Relaxed surfaces of PbGeTe2 (R3m)

Miller indices refer to the conventional cell with roughly a = 4.4 Å, c = 21.8 Å. A slab's termination, or an adsorbate's site, needn't be the most stable one. Unless it was free, the lattice is the bulk crystal's, which may come from another functional.

A (10-14) slab (5 Ge, 5 Pb and 10 Te atoms), relaxed in r2SCAN+rVV10 with the first 4 atoms held:
20
Lattice="4.3652 0 0 0 8.9378 0 0 0 27.1401" pbc="T T F"
Te 0 0.372 13.454
Ge 2.183 2.284 13.674
Te 0 4.525 13.67
Pb 2.183 6.735 13.686
Te 0 4.987 7.313
Te 0 0.202 7.443
Pb 2.183 2.36 7.531
Ge 2.183 6.79 7.629
Ge 0 0.154 10.248
Pb 0 4.607 10.437
Te 2.183 7.167 10.39
Te 2.183 2.386 10.585
Te 2.183 2.604 16.695
Pb 0 0.087 16.766
Ge 0 4.522 16.82
Te 2.183 6.764 16.822
Ge 2.183 6.613 19.579
Te 0 4.79 19.677
Pb 2.183 2.151 19.767
Te 0 0.033 19.906

A (11-20) slab (7 Ge, 7 Pb and 14 Te atoms), relaxed in r2SCAN+rVV10:
28
Lattice="7.5607 0 0 2.5202 7.3809 0 0 0 27.5156" pbc="T T F"
Te 2.62 2.147 7.22
Te 7.655 5.495 7.161
Pb 10.01 7.302 7.308
Ge 4.863 3.6 7.512
Ge 8.803 3.779 9.066
Pb 6.338 7.372 9.237
Te 6.413 2.072 9.306
Te 3.844 5.45 9.359
Te 2.577 2.126 11.611
Te 7.65 5.472 11.581
Pb 9.968 7.314 11.625
Ge 4.827 3.589 11.722
Te 6.357 2.109 13.758
Ge 8.782 3.708 13.758
Te 3.847 5.401 13.758
Pb 6.303 7.36 13.758
Ge 4.827 3.589 15.794
Te 2.577 2.126 15.904
Te 7.65 5.472 15.934
Pb 9.968 7.314 15.891
Te 6.413 2.072 18.21
Te 3.844 5.45 18.157
Pb 6.338 7.372 18.279
Ge 8.803 3.779 18.45
Ge 4.863 3.6 20.004
Pb 10.01 7.302 20.208
Te 2.62 2.147 20.296
Te 7.655 5.495 20.354

A (10-17) slab (6 Ge, 6 Pb and 12 Te atoms), relaxed in r2SCAN+rVV10 with the first 8 atoms held:
24
Lattice="4.3652 0 0 -2.1826 11.5015 0 0 0 28.0529" pbc="T T F"
Pb 0 5.743 12.062
Te 2.183 3.612 12.646
Ge 0 1.456 13.258
Te 0 11.058 13.565
Pb 2.183 8.643 14.488
Te 0 6.511 15.072
Ge 2.183 4.355 15.684
Te 0 2.456 15.991
Pb 2.179 11.405 7.346
Te -0.004 9.41 7.772
Ge 2.181 7.104 8.604
Te -0.004 5.299 8.739
Pb 2.183 2.939 9.715
Te 0 0.742 10.244
Ge -0.001 10.075 10.703
Te 2.179 8.177 11.15
Pb 0.002 11.495 16.995
Te 2.182 9.359 17.519
Ge 0.006 7.072 18.118
Te 2.186 5.269 18.359
Pb 0.005 2.75 19.169
Te 2.187 0.791 19.923
Ge 2.189 9.631 20.295
Te 0.006 7.915 20.749

A (21-34) slab (8 Ge, 8 Pb and 16 Te atoms), relaxed in r2SCAN+rVV10 with the first 16 atoms held:
32
Lattice="7.7993 0 0 2.4431 11.2878 0 0 0 24.2076" pbc="T T F"
Te 2.87 4.443 9.977
Ge 3.839 1.701 10.075
Pb 8.939 7.35 10.08
Te 7.628 10.166 10.073
Te 4.091 8.399 11.36
Pb 7.718 0.018 11.464
Te 6.407 2.834 11.456
Ge 5.06 5.657 11.458
Te 2.87 1.067 12.744
Pb 1.14 3.973 12.847
Te 7.628 6.789 12.84
Ge 6.282 9.613 12.842
Te 4.091 5.023 14.127
Ge 5.06 2.281 14.225
Pb 2.362 7.929 14.231
Te 8.85 10.745 14.223
Te 5.034 2.154 7.438
Te 2.769 7.786 7.394
Pb 9.015 10.871 7.483
Ge 3.999 5.33 7.619
Te 1.489 0.437 8.668
Pb 7.506 3.345 8.654
Te 6.354 6.219 8.702
Ge 4.839 8.999 8.749
Pb 1.488 0.71 15.495
Ge 6.759 6.465 15.491
Te 5.337 8.944 15.494
Te 7.74 3.387 15.641
Ge 7.477 10.318 16.573
Pb 2.46 4.635 16.718
Te 4.115 1.635 16.816
Te 8.932 7.367 16.962
